Relaxed crystal structures

PrNiSiN (P4/nmm), relaxed in r2SCAN:
{"group": "P4/nmm", "origin": 2, "cell": {"a": 3.784, "c": 8.304}, "sites": [["Pr", "2c", 0.25, 0.25, 0.3395], ["Ni", "2a", 0.75, 0.25, 0], ["Si", "2c", 0.25, 0.25, 0.8485], ["N", "2c", 0.25, 0.25, 0.6363]]}

Pr2CoRu3Si4 (P-4m2), relaxed in r2SCAN:
{"group": "P-4m2", "cell": {"a": 4.141, "c": 9.942}, "sites": [["Co", "1a", 0, 0, 0], ["Ru", "1b", 0.5, 0.5, 0], ["Ru", "1c", 0.5, 0.5, 0.5], ["Ru", "1d", 0, 0, 0.5], ["Si", "2g", 0, 0.5, 0.1125], ["Si", "2g", 0, 0.5, 0.386], ["Pr", "2g", 0, 0.5, 0.7515]]}

BaPrRu4Si2As2 (P4/mmm), relaxed in r2SCAN:
{"group": "P4/mmm", "cell": {"a": 4.2, "c": 11.047}, "sites": [["Pr", "1a", 0, 0, 0], ["Ba", "1d", 0.5, 0.5, 0.5], ["Ru", "4i", 0, 0.5, 0.2231], ["Si", "2h", 0.5, 0.5, 0.1219], ["As", "2g", 0, 0, 0.3312]]}

CsPrRu4SiAs3 (P4mm), relaxed in r2SCAN:
{"group": "P4mm", "cell": {"a": 4.199, "c": 12.116}, "sites": [["Pr", "1a", 0, 0, 0], ["Cs", "1b", 0.5, 0.5, 0.4959], ["Ru", "2c", 0.5, 0, 0.1998], ["Ru", "2c", 0.5, 0, 0.7914], ["Si", "1b", 0.5, 0.5, 0.1139], ["As", "1b", 0.5, 0.5, 0.891], ["As", "1a", 0, 0, 0.2985], ["As", "1a", 0, 0, 0.6903]]}

CsPr3Ru4Ir4Si8 (P4/mmm), relaxed in r2SCAN:
{"group": "P4/mmm", "cell": {"a": 4.161, "c": 22.246}, "sites": [["Pr", "1a", 0, 0, 0], ["Pr", "2h", 0.5, 0.5, 0.2213], ["Cs", "1b", 0, 0, 0.5], ["Ru", "4i", 0, 0.5, 0.1133], ["Ir", "4i", 0, 0.5, 0.3373], ["Si", "2h", 0.5, 0.5, 0.0629], ["Si", "2g", 0, 0, 0.1641], ["Si", "2g", 0, 0, 0.2842], ["Si", "2h", 0.5, 0.5, 0.3896]]}

CsPr3Ru6Ir2Si6As2 (P-4m2), relaxed in r2SCAN:
{"group": "P-4m2", "cell": {"a": 4.173, "c": 22.164}, "sites": [["Pr", "1a", 0, 0, 0], ["Pr", "2f", 0.5, 0.5, 0.2226], ["Cs", "1d", 0, 0, 0.5], ["Ru", "2g", 0, 0.5, 0.1132], ["Ru", "2g", 0, 0.5, 0.8868], ["Ru", "2g", 0, 0.5, 0.3381], ["Ir", "2g", 0, 0.5, 0.6631], ["Si", "2f", 0.5, 0.5, 0.0631], ["Si", "2e", 0, 0, 0.164], ["Si", "2e", 0, 0, 0.2857], ["As", "2f", 0.5, 0.5, 0.3948]]}

CsPr3Ru6Ir2Si6Sb2 (P-4m2), relaxed in r2SCAN:
{"group": "P-4m2", "cell": {"a": 4.189, "c": 22.944}, "sites": [["Pr", "1a", 0, 0, 0], ["Pr", "2f", 0.5, 0.5, 0.2184], ["Cs", "1d", 0, 0, 0.5], ["Ir", "2g", 0, 0.5, 0.1089], ["Ru", "2g", 0, 0.5, 0.8912], ["Ru", "2g", 0, 0.5, 0.3244], ["Ru", "2g", 0, 0.5, 0.6756], ["Si", "2f", 0.5, 0.5, 0.0585], ["Si", "2e", 0, 0, 0.16], ["Si", "2e", 0, 0, 0.2768], ["Sb", "2f", 0.5, 0.5, 0.3908]]}

CsPr3Ru4Ir4Sn2Si6 (P-4m2), relaxed in r2SCAN:
{"group": "P-4m2", "cell": {"a": 4.19, "c": 23.106}, "sites": [["Pr", "1a", 0, 0, 0], ["Pr", "2f", 0.5, 0.5, 0.2169], ["Cs", "1d", 0, 0, 0.5], ["Ir", "2g", 0, 0.5, 0.1081], ["Ru", "2g", 0, 0.5, 0.8919], ["Ru", "2g", 0, 0.5, 0.3208], ["Ir", "2g", 0, 0.5, 0.68], ["Si", "2f", 0.5, 0.5, 0.0581], ["Si", "2e", 0, 0, 0.1589], ["Si", "2e", 0, 0, 0.2742], ["Sn", "2f", 0.5, 0.5, 0.3896]]}

CsPr5Ru9Ir3Si10Sb2 (Pmm2), relaxed in r2SCAN:
{"group": "Pmm2", "cell": {"a": 4.191, "b": 4.189, "c": 32.848}, "sites": [["Pr", "1a", 0, 0, 0], ["Pr", "1d", 0.5, 0.5, 0.152], ["Pr", "1d", 0.5, 0.5, 0.8506], ["Pr", "1a", 0, 0, 0.3047], ["Pr", "1a", 0, 0, 0.6971], ["Cs", "1d", 0.5, 0.5, 0.5009], ["Ir", "1b", 0, 0.5, 0.0764], ["Ru", "1c", 0.5, 0, 0.0764], ["Ru", "1b", 0, 0.5, 0.9251], ["Ru", "1c", 0.5, 0, 0.9251], ["Ru", "1b", 0, 0.5, 0.2281], ["Ir", "1c", 0.5, 0, 0.2282], ["Ir", "1b", 0, 0.5, 0.7736], ["Ru", "1c", 0.5, 0, 0.7737], ["Ru", "1b", 0, 0.5, 0.3784], ["Ru", "1c", 0.5, 0, 0.3785], ["Ru", "1b", 0, 0.5, 0.6235], ["Ru", "1c", 0.5, 0, 0.6233], ["Si", "1d", 0.5, 0.5, 0.0409], ["Si", "1d", 0.5, 0.5, 0.9591], ["Si", "1a", 0, 0, 0.1118], ["Si", "1a", 0, 0, 0.8913], ["Si", "1a", 0, 0, 0.1929], ["Si", "1a", 0, 0, 0.8088], ["Si", "1d", 0.5, 0.5, 0.2637], ["Si", "1d", 0.5, 0.5, 0.7382], ["Si", "1d", 0.5, 0.5, 0.3454], ["Si", "1d", 0.5, 0.5, 0.6565], ["Sb", "1a", 0, 0, 0.4248], ["Sb", "1a", 0, 0, 0.5772]]}

CsPr5Ru9Ir3Si10Bi2 (Pmm2), relaxed in r2SCAN:
{"group": "Pmm2", "cell": {"a": 4.186, "b": 4.184, "c": 33.277}, "sites": [["Pr", "1a", 0, 0, 0], ["Pr", "1d", 0.5, 0.5, 0.1503], ["Pr", "1d", 0.5, 0.5, 0.8522], ["Pr", "1a", 0, 0, 0.3012], ["Pr", "1a", 0, 0, 0.7007], ["Cs", "1d", 0.5, 0.5, 0.5009], ["Ir", "1b", 0, 0.5, 0.0755], ["Ru", "1c", 0.5, 0, 0.0755], ["Ru", "1b", 0, 0.5, 0.926], ["Ru", "1c", 0.5, 0, 0.926], ["Ru", "1b", 0, 0.5, 0.2254], ["Ir", "1c", 0.5, 0, 0.2254], ["Ir", "1b", 0, 0.5, 0.7763], ["Ru", "1c", 0.5, 0, 0.7764], ["Ru", "1b", 0, 0.5, 0.374], ["Ru", "1c", 0.5, 0, 0.374], ["Ru", "1b", 0, 0.5, 0.6279], ["Ru", "1c", 0.5, 0, 0.6278], ["Si", "1d", 0.5, 0.5, 0.0404], ["Si", "1d", 0.5, 0.5, 0.9596], ["Si", "1a", 0, 0, 0.1105], ["Si", "1a", 0, 0, 0.8926], ["Si", "1a", 0, 0, 0.1906], ["Si", "1a", 0, 0, 0.8111], ["Si", "1d", 0.5, 0.5, 0.2606], ["Si", "1d", 0.5, 0.5, 0.7413], ["Si", "1d", 0.5, 0.5, 0.3413], ["Si", "1d", 0.5, 0.5, 0.6605], ["Bi", "1a", 0, 0, 0.4248], ["Bi", "1a", 0, 0, 0.5771]]}

CsPr5Ru9Ir3Si10Sb2 (Pmm2), relaxed in r2SCAN:
{"group": "Pmm2", "cell": {"a": 4.228, "b": 4.226, "c": 32.31}, "sites": [["Pr", "1a", 0, 0, 0], ["Pr", "1d", 0.5, 0.5, 0.1498], ["Pr", "1d", 0.5, 0.5, 0.8501], ["Pr", "1a", 0, 0, 0.3052], ["Pr", "1a", 0, 0, 0.6995], ["Cs", "1d", 0.5, 0.5, 0.5019], ["Ru", "1b", 0, 0.5, 0.0757], ["Ru", "1c", 0.5, 0, 0.0758], ["Si", "1b", 0, 0.5, 0.925], ["Si", "1c", 0.5, 0, 0.9251], ["Ru", "1b", 0, 0.5, 0.2273], ["Ir", "1c", 0.5, 0, 0.2274], ["Ru", "1b", 0, 0.5, 0.7748], ["Ru", "1c", 0.5, 0, 0.7748], ["Ru", "1b", 0, 0.5, 0.3788], ["Ru", "1c", 0.5, 0, 0.3789], ["Ru", "1b", 0, 0.5, 0.6252], ["Ru", "1c", 0.5, 0, 0.6252], ["Si", "1d", 0.5, 0.5, 0.0399], ["Ir", "1d", 0.5, 0.5, 0.9627], ["Si", "1a", 0, 0, 0.1088], ["Ir", "1a", 0, 0, 0.8876], ["Si", "1a", 0, 0, 0.1921], ["Si", "1a", 0, 0, 0.8104], ["Si", "1d", 0.5, 0.5, 0.2631], ["Si", "1d", 0.5, 0.5, 0.7417], ["Si", "1d", 0.5, 0.5, 0.3459], ["Si", "1d", 0.5, 0.5, 0.6581], ["Sb", "1a", 0, 0, 0.425], ["Sb", "1a", 0, 0, 0.5791]]}
